Relaxed structures: amorphous B40Si26Al20Mg14 oxide

A learned potential made each cell by melting and quenching, and DFT then relaxed it at 0 K.

A cell of the glass, with its volume free (Al8B16Mg5O61Si10), relaxed in r2SCAN+rVV10:
100
Lattice="10.6339 0 0 0 10.6339 0 0 0 10.6339" pbc="T T T"
Mg 0.882 0.069 0.179
O 8.234 1.79 0.409
Si 4.271 3.24 0.407
O 8.339 6.472 0.392
O 6.237 0.05 0.451
Al 5.593 8.898 0.721
B 1.826 7.856 0.889
O 5.343 4.123 1.223
B 1.721 2.602 1.335
O 3.103 2.625 1.329
O 1.034 3.813 1.258
Si 7.311 0.971 1.378
O 2.512 6.845 1.435
O 1.808 9.206 1.376
O 1.074 1.431 1.522
B 7.672 7.02 1.52
O 6.877 8.085 1.488
O 4.358 9.442 1.847
O 7.953 4.047 2.083
O 6.392 1.963 2.274
Si 6.434 3.593 2.321
B 0.12 4.067 2.27
O 10.062 5.272 2.338
O 8.041 10.534 2.328
Si 2.959 9.551 2.588
O 7.914 6.361 2.685
B 8.622 5.135 2.778
Al 3.103 6.555 3.051
O 0.028 3.258 3.352
O 4.772 6.325 3.397
Mg 0.803 1.369 3.467
O 2.473 0.09 3.576
O 2.816 8.231 3.592
O 5.91 4.01 3.797
Si 8.311 10.588 3.936
O 9.568 0.929 4.169
O 8.698 4.712 4.247
O 2.066 5.762 4.241
Mg 0.086 5.351 4.427
Si 5.613 5.476 4.45
O 6.922 0.536 4.608
Mg 9.104 2.805 4.637
O 8.49 9.119 4.551
O 1.727 2.205 5.04
O 0.382 8.643 5.008
Al 2.054 8.489 5.132
O 6.886 6.04 5.239
O 9.294 6.693 5.221
B 8.252 5.616 5.338
B 6.516 1.543 5.409
Mg 2.979 0.778 5.54
Si 9.521 8.27 5.459
O 4.465 5.168 5.667
O 7.375 2.509 5.831
O 5.153 1.49 5.895
B 0.835 2.043 6.047
Al 2.41 5.567 5.988
O 3.268 9.499 5.956
O 10.308 2.777 6.233
O 0.747 5.154 6.412
O 2.489 7.31 6.483
O 8.509 4.855 6.584
O 1.154 1.039 6.936
B 4.679 4.625 6.939
O 9.35 8.62 7.035
B 4.989 0.833 7.112
Al 10.136 4.249 7.278
Si 3.409 8.478 7.256
Al 7.46 3.54 7.367
O 3.307 4.67 7.43
O 5.764 4.16 7.516
O 6.036 0.086 7.58
O 4.795 7.747 7.563
O 3.769 0.834 7.671
O 7.033 7.941 8.072
B 7.164 0.567 8.16
Si 8.388 8.763 8.307
O 7.356 1.89 8.418
O 9.01 3.588 8.529
O 2.809 9.302 8.486
Al 1.084 1.615 8.567
O 1.273 3.396 8.555
B 5.745 7.927 8.573
O 8.129 10.349 8.564
Si 2.441 4.473 8.846
B 3.274 10.623 8.898
O 1.851 5.928 9.16
O 2.234 0.729 9.524
O 10.344 1.185 9.517
Al 8.87 2.105 9.486
O 10.141 6.171 9.487
B 0.789 6.58 9.699
O 9.087 8.284 9.676
O 4.381 10.442 9.813
O 3.576 4.108 9.892
O 5.413 8.039 9.854
B 9.144 6.971 10.095
O 5.103 2.034 10.342
B 5.17 0.694 10.393
O 0.995 7.72 10.447

A cell of the glass, with its volume free (Al8B16Mg6O62Si10), relaxed in r2SCAN+rVV10:
102
Lattice="10.5564 0 0 0 10.5564 0 0 0 10.5564" pbc="T T T"
O 9.32 3.526 0.258
O 2.638 1.476 0.437
Si 8.349 0.288 0.535
O 6.7 0.188 0.657
O 3.262 5.104 0.69
B 2.112 6.117 0.837
O 9.012 9.391 0.793
O 2.742 7.377 0.931
O 4.86 1.895 1.243
O 7.104 4.736 1.216
Al 5.769 9.231 1.207
O 10.498 7.623 1.328
O 1.608 9.828 1.323
O 8.991 1.457 1.425
B 3.518 1.939 1.352
B 9.17 2.854 1.439
B 9.795 8.717 1.69
Si 2.718 8.709 1.848
O 4.176 9.397 1.833
B 0.07 6.38 1.916
O 1.314 5.754 2.003
O 9.472 5.824 2.3
O 3.031 2.601 2.504
Si 6.482 5.096 2.598
O 5.916 6.63 2.564
O 9.121 3.425 2.663
O 6.61 8.888 2.725
Mg 3.418 4.749 2.888
O 9.791 9.185 2.967
O 5.328 4.099 3.086
B 9.167 4.749 3.162
B 1.93 2.34 3.306
B 6.376 7.666 3.298
O 2.161 8.361 3.338
Mg 5.593 2.12 3.355
O 1.258 3.472 3.624
O 1.635 1.108 3.766
O 7.736 5.175 3.755
O 7.341 1.287 4.068
O 3.501 6.536 4.052
B 2.315 7.334 4.225
O 4.92 0.309 4.314
O 9.987 4.813 4.373
B 8.493 0.829 4.525
Si 9.709 8.966 4.539
Mg 6.528 9.823 4.471
B 0.462 3.96 4.637
O 6.682 7.603 4.648
O 9.735 1.415 4.674
Si 0.628 0.737 4.996
Al 7.946 6.436 5.042
O 9.389 7.48 5.005
O 8.451 9.984 4.958
O 4.579 2.38 5.227
O 3.496 4.572 5.212
O 1.506 7.003 5.216
O 0.488 9.67 5.185
B 3.771 5.935 5.318
B 4.768 1.015 5.437
O 0.762 3.877 5.933
Mg 0.068 6.02 6.015
Si 4.174 3.541 6.332
O 1.293 1.169 6.392
O 4.289 6.528 6.378
O 8.398 5.825 6.605
O 5.028 0.606 6.701
Al 1.372 2.785 7.133
O 5.37 4.259 7.088
O 3.057 3.011 7.36
Mg 1.252 9.781 7.356
O 9.863 10.34 7.495
O 3.249 9.993 7.676
B 4.346 0.321 7.853
O 0.619 5.753 7.867
Al 4.933 5.778 7.902
Si 8.148 6.417 8.094
O 6.843 9.417 8.13
O 6.515 6.809 8.152
Al 8.571 9.503 8.315
O 0.166 2.725 8.419
O 8.947 7.784 8.387
O 2.001 8.061 8.36
O 4.449 8.084 8.519
Al 10.177 1.078 8.702
Si 1.735 6.487 8.749
B 3.27 8.885 8.687
O 3.221 5.724 8.834
Si 6.005 8.265 8.88
O 4.777 0.761 9.043
O 8.438 5.227 9.146
O 1 0.248 9.375
Mg 10.352 4.509 9.38
O 8.698 0.45 9.504
O 5.214 5.149 9.682
O 6.885 2.647 9.825
O 3.172 9.495 9.959
B 3.95 5.275 10.052
O 1.2 5.982 10.223
Al 5.744 1.498 10.264
Al 7.599 4.118 10.267
Si 2.101 0.002 10.514
O 6.219 8.214 10.454

A cell of the glass, with its volume free (Al8B16Mg5O63Si11), relaxed in r2SCAN+rVV10:
103
Lattice="11.0125 0 0 0 11.0125 0 0 0 11.0125" pbc="T T T"
B 3.712 9.58 0.002
O 8.278 9.455 0.05
B 0.099 5.555 0.379
B 7.85 8.322 0.391
O 5.2 5.483 0.517
O 4.645 2.893 0.609
O 1.954 1.974 0.837
O 7.345 7.246 0.77
Al 5.457 1.304 1.135
Si 8.192 2.572 1.158
O 8.35 4.13 1.297
O 3.932 9.14 1.333
Mg 2.861 7.385 1.433
Mg 7.069 5.518 1.564
O 9.52 1.722 1.686
B 1.803 2.94 1.712
O 0.501 5.974 1.689
O 6.943 1.825 1.824
Al 4.331 4.476 1.776
O 1.232 8.198 2.024
O 2.684 3.895 2.129
B 0.231 7.373 2.061
O 4.462 0.334 2.157
B 4.074 10.09 2.384
O 9.939 7.566 2.514
O 0.616 3.073 2.557
O 5.809 4.279 2.712
O 3.708 6.044 2.704
Si 10.546 1.892 2.856
Mg 1.159 4.886 3.271
B 9.383 6.62 3.305
O 7.974 6.561 3.373
O 0.328 0.61 3.478
O 3.892 9.56 3.634
O 5.745 7.212 3.764
B 7.078 7.446 3.947
O 10.167 5.733 4.019
Si 4.432 6.343 4.142
Si 5.992 3.921 4.29
O 9.795 2.154 4.379
O 5.383 2.456 4.628
O 7.492 8.536 4.641
O 7.519 4.003 4.735
B 4.329 10.095 4.826
Si 10.925 0.94 5.035
O 5.003 5.052 4.97
O 3.255 6.952 5.091
O 3.996 0.345 5.208
O 1.856 4.669 5.251
Al 8.794 3.195 5.528
O 5.122 9.296 5.609
O 10.248 10.68 5.722
Si 4.524 1.75 5.808
Al 10.22 5.958 5.788
O 0.866 1.842 5.887
Si 6.702 9.251 5.884
O 7.243 10.775 5.92
Si 2.157 6.145 5.988
O 0.711 6.805 6.073
O 9.956 4.261 6.342
O 3.419 2.669 6.422
Al 1.818 3.207 6.381
O 8.839 6.758 6.382
O 8.243 2.039 6.682
Si 7.143 0.948 7.011
B 10.31 10.134 6.993
O 5.575 1.54 7.084
O 7.041 8.434 7.258
O 9.524 9.114 7.337
O 2.868 5.999 7.494
Si 8.553 7.835 7.514
O 3.74 8.176 7.829
O 1.205 3.811 7.881
O 0.172 10.667 7.89
Al 10.528 4.154 8.036
B 3.841 6.854 8.04
O 4.349 10.413 8.263
O 7.038 0.384 8.511
O 10.678 5.821 8.576
B 4.154 9.174 8.697
B 10.98 0.588 8.857
O 4.807 6.307 8.863
Al 5.249 0.675 9.001
O 9.494 3.259 9.032
O 8.804 7.247 9.024
O 9.659 0.855 9.274
Mg 1.762 5.046 9.319
O 0.972 1.253 9.396
B 9.885 6.498 9.468
O 3.828 1.832 9.628
B 9.185 2.127 9.612
O 3.691 4.186 9.846
O 4.318 8.83 10.045
Mg 7.758 0.07 10.275
Si 4.247 5.733 10.268
Al 2.306 1.077 10.413
B 4.079 2.98 10.368
O 8.192 2.033 10.588
O 5.806 0.457 10.67
O 2.854 6.43 10.664
O 0.665 4.514 10.824
O 10.192 6.457 10.808
O 2.804 10.511 10.773

A cell of the glass, with its volume free (Al8B16Mg6O62Si10), relaxed in r2SCAN+rVV10:
102
Lattice="10.7274 0 0 0 10.7274 0 0 0 10.7274" pbc="T T T"
Mg 3.134 3.957 0.027
O 7.541 4.176 0.019
Mg 1.463 6.572 0.435
O 4.831 4.892 0.583
O 10.66 7.995 0.605
O 8.861 1.954 0.706
O 6.34 0.287 0.848
Al 8.071 0.38 0.818
Si 4.88 10.36 1.08
O 1.687 4.756 1.239
Al 6.434 4.559 1.297
Al 2.177 1.126 1.385
O 3.78 0.633 1.734
O 8.615 7.746 1.791
B 9.945 8.037 1.803
O 0.987 10.645 1.924
O 7.002 6.027 2.019
B 8.249 6.447 2.056
O 5.032 9.062 2.074
O 1.309 2.357 2.346
O 9.355 5.6 2.338
O 2.478 8.429 2.319
O 8.869 10.669 2.35
O 6.347 3.314 2.506
Si 1.695 3.924 2.622
Si 1.234 9.33 2.835
Mg 10.293 1.361 2.9
O 10.628 8.387 2.923
O 4.227 6.638 2.959
Si 4.005 8.21 2.99
O 8.876 3.157 3.399
O 3.107 4.036 3.358
B 8.039 10.682 3.434
O 7.225 1.044 3.632
Si 7.267 2.666 3.624
Si 9.585 4.639 3.609
O 0.493 4.352 3.715
Al 3.932 5.389 4.112
O 7.993 9.64 4.306
O 1.42 9.854 4.362
O 3.987 8.769 4.512
O 9.992 1.004 4.811
O 9.196 5.351 4.976
O 6.853 3.023 5.139
O 5.262 5.113 5.16
O 2.563 5.856 5.185
B 1.012 9.176 5.476
O 3.886 0.728 5.572
B 7.517 9.875 5.568
B 3.066 1.69 5.659
Mg 1.223 4.285 5.674
O 1.35 7.867 5.655
Al 4.599 9.852 5.671
O 2.235 2.611 5.753
B 2.293 6.935 5.942
O 6.265 9.759 5.958
Si 6.099 4.122 6.077
Si 9.919 0.292 6.204
O 0.291 9.821 6.428
O 8.454 10.253 6.544
Al 8.933 4.856 6.606
O 10.182 3.59 6.727
O 7.269 4.771 6.98
O 5.081 3.323 7.08
O 3.116 7.221 7.098
O 1.125 5.499 7.2
O 4.107 9.353 7.388
O 9.977 1.148 7.601
B 3.065 8.494 7.653
O 9.613 6.049 7.851
Si 10.42 2.646 8.028
B 0.293 5.919 8.175
O 6.083 0.383 8.433
B 4.595 3.337 8.359
O 1.24 2.603 8.514
Mg 2.647 5.785 8.487
O 2.083 8.846 8.488
Mg 7.88 10.035 8.479
O 2.408 0.536 8.643
B 8.885 7.048 8.58
O 9.427 8.274 8.648
O 3.589 4.126 8.797
O 6.447 8.617 8.827
Al 5.091 9.761 8.871
B 6.206 1.621 8.989
B 1.73 10.114 8.981
O 7.716 6.649 9.118
O 7.489 1.967 9.242
B 1.974 1.716 9.254
O 5.123 2.426 9.265
O 9.608 3.319 9.25
O 0.779 6.182 9.381
B 6.572 7.368 9.376
O 0.679 10.191 9.786
O 5.575 6.838 10.108
Al 10.09 9.11 10.063
Si 8.373 2.936 10.245
O 3.269 6.342 10.303
O 8.681 10.095 10.28
O 4.29 9.842 10.367
O 2.301 2.029 10.553
B 4.573 6.061 10.616

A cell of the glass, with its volume free (Al8B16Mg6O62Si10), relaxed in r2SCAN+rVV10:
102
Lattice="10.6511 0 0 0 10.6511 0 0 0 10.6511" pbc="T T T"
O 7.787 0.594 -0.001
Al 1.327 6.237 0.022
O 1.82 0.863 0.085
O 9.019 9.301 0.18
O 8.477 7.063 0.553
B 8.878 10.624 0.59
Al 10.462 3.335 0.699
O 0.102 5.105 0.7
B 9.323 8.157 0.801
B 7.683 3.322 0.914
B 2.668 1.286 0.983
O 3.833 1.932 1.038
O 6.464 2.866 1.237
O 5.61 10.385 1.177
Si 3.926 7.118 1.299
O 2.285 6.999 1.414
O 9.649 0.51 1.533
Al 9.624 6.118 1.532
O 8.851 2.971 1.597
O 10.361 7.792 1.618
O 0.9 2.875 1.927
O 4.467 8.451 2.046
B 5.554 9.264 2.031
O 4.627 5.852 2.059
Mg 5.562 1.455 2.389
O 2.173 1.028 2.482
Mg 1.273 8.29 2.659
Al 8.983 1.533 2.803
B 1.694 2.353 2.837
O 6.623 8.988 2.81
O 9.272 5.477 3.022
B 5.499 5.504 3.068
B 3.083 0.165 3.244
O 6.713 6.129 3.216
O 7.398 0.778 3.263
O 4.316 0.509 3.478
O 2.523 9.571 3.542
O 9.118 9.467 3.81
Si 7.583 9.855 3.817
O 2.15 3.007 3.939
O 5.169 4.482 3.959
Si 8.082 5.662 4.044
O 9.804 1.943 4.275
O 0.778 7.551 4.384
O 7.708 4.162 4.591
Si 6.194 3.971 5.148
Al 3.098 9.045 5.145
B 2.224 2.491 5.203
O 8.481 6.673 5.231
Mg 9.707 8.258 5.177
O 7.079 9.389 5.327
O 2.051 1.159 5.361
O 5.905 2.403 5.423
O 4.73 9.251 5.534
O 1.385 5.305 5.695
Si 1.386 6.905 5.721
O 3.022 7.282 5.744
Si 9.517 1.575 5.818
B 5.951 8.779 5.813
O 7.943 1.275 6.021
B 6.634 1.512 6.186
O 1.883 9.475 6.24
O 10.4 0.282 6.265
O 2.354 3.268 6.324
O 6.165 4.863 6.497
Si 1.37 0.279 6.597
B 1.548 4.332 6.623
O 5.997 7.613 6.6
O 9.885 2.708 6.923
O 0.364 7.452 6.88
Mg 7.675 6.492 6.975
Al 4.284 7.267 7.067
O 5.998 0.871 7.238
O 0.894 4.392 7.82
O 4.116 5.693 7.92
O 1.873 0.792 8.018
O 8.839 7.749 8.102
Al 5.631 4.647 8.187
Si 10.241 3.545 8.261
O 3.797 8.36 8.261
B 5.861 1.608 8.356
O 6.075 2.943 8.442
O 8.969 4.616 8.391
Si 10.447 7.983 8.374
O 0.291 9.471 8.732
O 6.999 5.719 8.862
B 3.665 5.286 9.243
B 7.989 4.82 9.308
Al 1.674 10.371 9.396
O 5.493 1.016 9.57
O 0.296 7.064 9.587
Mg 7.545 7.683 9.571
B 3.62 8.34 9.587
O 6.36 9.105 9.634
O 10.376 2.838 9.69
O 4.669 4.513 9.75
O 2.47 5.389 9.761
O 2.762 9.191 10.179
Si 6.349 10.485 10.345
O 4.274 7.314 10.368
Mg 5.038 2.819 10.507
O 7.916 4.251 10.544

A cell of the glass, with its volume free (Al8B16Mg5O63Si11), relaxed in r2SCAN+rVV10:
103
Lattice="10.7241 0 0 0 10.7241 0 0 0 10.7241" pbc="T T T"
Si 6.218 7.71 0.055
O 3.277 4.614 0.236
O 6.108 0.319 0.337
O 7.073 6.326 0.339
O 1.586 6.487 0.437
Si 2.487 1.658 0.54
O 1.283 2.752 0.515
Mg 1.935 9.152 0.545
Al 1.501 4.637 0.592
O 9.893 6.537 0.688
O 8.789 9.981 0.793
B 8.099 3.385 0.871
B 0.37 6.997 0.893
Mg 3.576 6.462 1.041
O 7.585 1.995 1.098
B 6.343 1.354 1.154
O 9.473 3.107 1.337
B 6.602 5.432 1.334
O 3.527 8.482 1.412
O 5.909 8.459 1.456
O 7.326 4.339 1.601
O 0.575 8.211 1.692
B 4.695 8.994 1.861
O 2.962 1.099 1.982
O 5.449 5.834 1.952
O 5.493 1.789 2.134
B 8.7 9.855 2.125
O 0.999 4.693 2.278
Al 8.948 1.726 2.471
Si 4.354 0.85 2.782
O 10.625 1.172 2.818
B 10.507 8.267 2.841
O 4.774 10.024 2.767
O 8.12 0.106 2.913
O 9.269 8.801 2.85
O 3.177 5.754 3.108
Si 2.005 4.709 3.503
Al 4.822 6.032 3.607
O 8.35 2.602 3.827
O 2.619 3.228 3.782
B 0.212 0.757 4.048
O 0.334 7.774 4.006
O 4.121 1.238 4.329
O 4.809 7.637 4.263
O 5.583 4.874 4.64
O 7.464 6.324 4.566
O 1.504 0.893 4.652
Si 2.743 1.975 4.752
O 10.092 0.121 4.919
B 5.28 8.697 4.899
Mg 8.177 10.481 4.898
O 1.393 5.035 4.978
B 6.853 5.097 4.958
O 6.71 8.89 4.974
Si 8.512 2.987 5.334
Si 7.619 7.62 5.504
Si 10.484 7.654 5.523
O 9.033 8.424 5.54
O 10.049 3.421 5.692
O 7.587 4.245 5.741
O 4.553 9.555 5.683
Si 0.207 4.739 6.006
O 10.096 6.14 5.953
O 8.059 1.627 6.192
O 2.829 2.3 6.341
Mg 0.52 10.474 6.393
O 0.734 8.391 6.604
O 6.473 0.176 6.98
O 7.336 7.213 7.025
Si 5.006 10.202 7.114
B 2.881 1.252 7.233
B 7.022 1.461 7.152
O 0.74 4.481 7.53
O 4.059 0.685 7.575
O 1.723 0.681 7.676
O 5.289 6.332 7.746
B 6.662 6.273 7.752
O 6.627 2.463 7.932
O 10.127 10.466 8.021
O 4.862 8.963 8.149
O 2.826 7.176 8.227
Al 1.184 7.754 8.266
O 7.36 5.36 8.484
Si 4.365 7.445 8.493
B 0.375 5.146 8.659
O 0.039 6.456 8.673
B 9.415 0.567 8.831
Al 0.921 0.03 9.127
O 8.122 0.535 9.092
Al 6.812 3.738 9.078
O 1.141 9.02 9.44
O 10.336 1.377 9.578
O 7.095 8.61 9.815
O 0.251 4.418 9.856
Mg 8.778 5.85 10.037
O 8.298 3.69 10.146
O 5.408 3.966 10.069
O 4.771 7.249 10.104
Al 7.498 10.235 10.351
O 3.732 2.33 10.467
Al 10.31 2.861 10.531
B 4.165 3.652 10.487
O 1.95 0.318 10.551
